Relaxed structures from a DFT study of these cases:
- Zn in place of one Al atom in the top plane of the Al-terminated θ-CuAl2(001) surface
- Zn in place of one Al atom 2.3 Å below the Al-terminated θ-CuAl2(001) surface
- Zn in place of one Al atom 4.7 Å below the Al-terminated θ-CuAl2(001) surface

They can include metastable forms, forms that only their symmetry keeps from distorting, and reference structures, such as a clean host or a free molecule. Many lattices were held, and may come from another functional. Learned potentials proposed many of the starting structures, and made any amorphous part.

A slab (47 Al, 20 Cu and 1 Zn atoms), relaxed in rev-vdW-DF2 with the first 24 atoms held:
68
Lattice="8.5418 0 0 0 8.5418 0 0 0 25.7" pbc="T T F"
Al 2.135 0.783 5.5
Al 5.054 2.135 5.5
Al 7.758 2.135 5.5
Al 2.135 3.488 5.5
Al 6.406 5.054 5.5
Al 0.783 6.406 5.5
Al 3.488 6.406 5.5
Al 6.406 7.758 5.5
Cu 0 0 6.717
Cu 4.271 0 6.717
Cu 0 4.271 6.717
Cu 4.271 4.271 6.717
Al 6.406 0.783 7.934
Al 0.783 2.135 7.934
Al 3.488 2.135 7.934
Al 6.406 3.488 7.934
Al 2.135 5.054 7.934
Al 5.054 6.406 7.934
Al 7.758 6.406 7.934
Al 2.135 7.758 7.934
Cu 0 0 9.15
Cu 4.271 0 9.15
Cu 0 4.271 9.15
Cu 4.271 4.271 9.15
Al 2.134 0.776 10.362
Al 5.047 2.135 10.364
Al 7.762 2.135 10.36
Al 2.134 3.496 10.362
Al 6.403 5.05 10.36
Al 0.781 6.406 10.363
Al 3.491 6.407 10.361
Al 6.403 7.763 10.36
Cu 4.267 0 11.564
Cu 4.267 4.271 11.564
Cu 8.539 4.272 11.559
Cu 8.539 8.54 11.56
Al 6.402 0.775 12.757
Al 0.771 2.135 12.752
Al 3.491 2.135 12.757
Al 6.402 3.496 12.756
Al 2.129 5.05 12.758
Al 5.032 6.406 12.765
Al 7.759 6.406 12.759
Al 2.129 7.763 12.758
Cu 4.258 4.272 13.992
Cu 8.534 4.271 13.985
Cu 4.257 8.539 13.994
Cu 8.534 8.54 13.986
Al 7.749 2.134 15.149
Al 6.392 5.06 15.141
Al 6.392 7.752 15.143
Al 2.118 0.781 15.159
Al 5.049 2.134 15.161
Al 2.119 3.486 15.155
Al 0.774 6.405 15.174
Al 3.494 6.405 15.186
Cu 4.255 0.027 16.469
Cu 4.256 4.242 16.466
Cu 8.526 4.284 16.476
Cu 8.526 8.525 16.478
Al 7.585 6.404 17.438
Al 6.397 0.817 17.452
Al 0.773 2.135 17.468
Al 3.407 2.136 17.458
Al 6.397 3.454 17.452
Al 2.133 5.088 17.456
Zn 5.029 6.405 17.517
Al 2.133 7.712 17.455

A slab (47 Al, 20 Cu and 1 Zn atoms), relaxed in rev-vdW-DF2 with the first 24 atoms held:
68
Lattice="8.5418 0 0 0 8.5418 0 0 0 25.7" pbc="T T F"
Al 2.135 0.783 5.5
Al 5.054 2.135 5.5
Al 7.758 2.135 5.5
Al 2.135 3.488 5.5
Al 6.406 5.054 5.5
Al 0.783 6.406 5.5
Al 3.488 6.406 5.5
Al 6.406 7.758 5.5
Cu 0 0 6.717
Cu 4.271 0 6.717
Cu 0 4.271 6.717
Cu 4.271 4.271 6.717
Al 6.406 0.783 7.934
Al 0.783 2.135 7.934
Al 3.488 2.135 7.934
Al 6.406 3.488 7.934
Al 2.135 5.054 7.934
Al 5.054 6.406 7.934
Al 7.758 6.406 7.934
Al 2.135 7.758 7.934
Cu 0 0 9.15
Cu 4.271 0 9.15
Cu 0 4.271 9.15
Cu 4.271 4.271 9.15
Al 2.137 0.777 10.363
Al 5.051 2.134 10.362
Al 7.766 2.134 10.358
Al 2.137 3.492 10.361
Al 6.408 5.05 10.363
Al 0.773 6.405 10.359
Al 3.486 6.405 10.363
Al 6.407 7.758 10.362
Cu 0 4.267 11.556
Cu 4.272 4.274 11.56
Cu -0.001 8.54 11.556
Cu 4.273 8.534 11.56
Al 6.404 0.771 12.749
Al 0.786 2.131 12.745
Al 3.501 2.131 12.744
Al 6.404 3.492 12.747
Al 2.133 5.043 12.757
Al 5.058 6.402 12.763
Al 7.792 6.402 12.775
Al 2.133 7.763 12.755
Cu 8.54 0.019 13.975
Cu 8.54 4.242 13.975
Cu 4.271 4.271 13.985
Cu 4.27 8.532 13.986
Al 5.039 2.129 15.149
Al 7.738 2.128 15.145
Al 2.138 3.479 15.147
Al 6.419 5.047 15.142
Zn 0.836 6.4 15.099
Al 6.418 7.748 15.138
Al 2.138 0.775 15.151
Al 3.472 6.398 15.167
Cu 8.529 0.028 16.447
Cu 8.527 4.226 16.448
Cu 4.262 4.28 16.471
Cu 4.258 8.515 16.473
Al 6.388 0.801 17.441
Al 0.854 2.128 17.428
Al 6.388 3.432 17.437
Al 2.096 5.084 17.423
Al 5.186 6.398 17.418
Al 7.816 6.398 17.393
Al 2.094 7.691 17.418
Al 3.475 2.128 17.46

A slab (47 Al, 20 Cu and 1 Zn atoms), relaxed in rev-vdW-DF2 with the first 24 atoms held:
68
Lattice="8.5418 0 0 0 8.5418 0 0 0 25.7" pbc="T T F"
Al 2.135 0.783 5.5
Al 5.054 2.135 5.5
Al 7.758 2.135 5.5
Al 2.135 3.488 5.5
Al 6.406 5.054 5.5
Al 0.783 6.406 5.5
Al 3.488 6.406 5.5
Al 6.406 7.758 5.5
Cu 0 0 6.717
Cu 4.271 0 6.717
Cu 0 4.271 6.717
Cu 4.271 4.271 6.717
Al 6.406 0.783 7.934
Al 0.783 2.135 7.934
Al 3.488 2.135 7.934
Al 6.406 3.488 7.934
Al 2.135 5.054 7.934
Al 5.054 6.406 7.934
Al 7.758 6.406 7.934
Al 2.135 7.758 7.934
Cu 0 0 9.15
Cu 4.271 0 9.15
Cu 0 4.271 9.15
Cu 4.271 4.271 9.15
Al 2.139 0.778 10.363
Al 5.052 2.135 10.358
Al 7.758 2.136 10.355
Al 2.139 3.496 10.36
Al 6.414 5.052 10.364
Al 0.761 6.408 10.38
Al 3.482 6.408 10.359
Al 6.414 7.758 10.368
Cu 0.007 0.022 11.555
Cu 0.008 4.252 11.552
Cu 4.278 4.277 11.557
Cu 4.277 8.539 11.56
Al 6.416 0.771 12.745
Al 0.795 2.137 12.738
Al 3.512 2.138 12.746
Al 6.416 3.499 12.739
Al 2.134 5.051 12.739
Al 5.06 6.409 12.748
Al 2.133 7.774 12.746
Zn 7.758 6.41 12.756
Cu 0.013 0.024 13.978
Cu 4.28 0 13.984
Cu 0.015 4.253 13.971
Cu 4.28 4.278 13.977
Al 5.064 2.14 15.149
Al 7.756 2.14 15.139
Al 2.147 3.487 15.141
Al 6.423 5.066 15.126
Al 0.788 6.409 15.112
Al 3.485 6.409 15.149
Al 6.422 7.755 15.14
Al 2.147 0.788 15.151
Cu 0.011 4.272 16.442
Cu 0.008 0.003 16.455
Cu 4.281 4.278 16.456
Cu 4.281 8.539 16.47
Al 6.416 0.839 17.432
Al 0.825 2.139 17.43
Al 3.452 2.14 17.438
Al 6.418 3.465 17.433
Al 2.14 5.086 17.436
Al 5.131 6.405 17.43
Al 7.758 6.404 17.433
Al 2.137 7.707 17.432
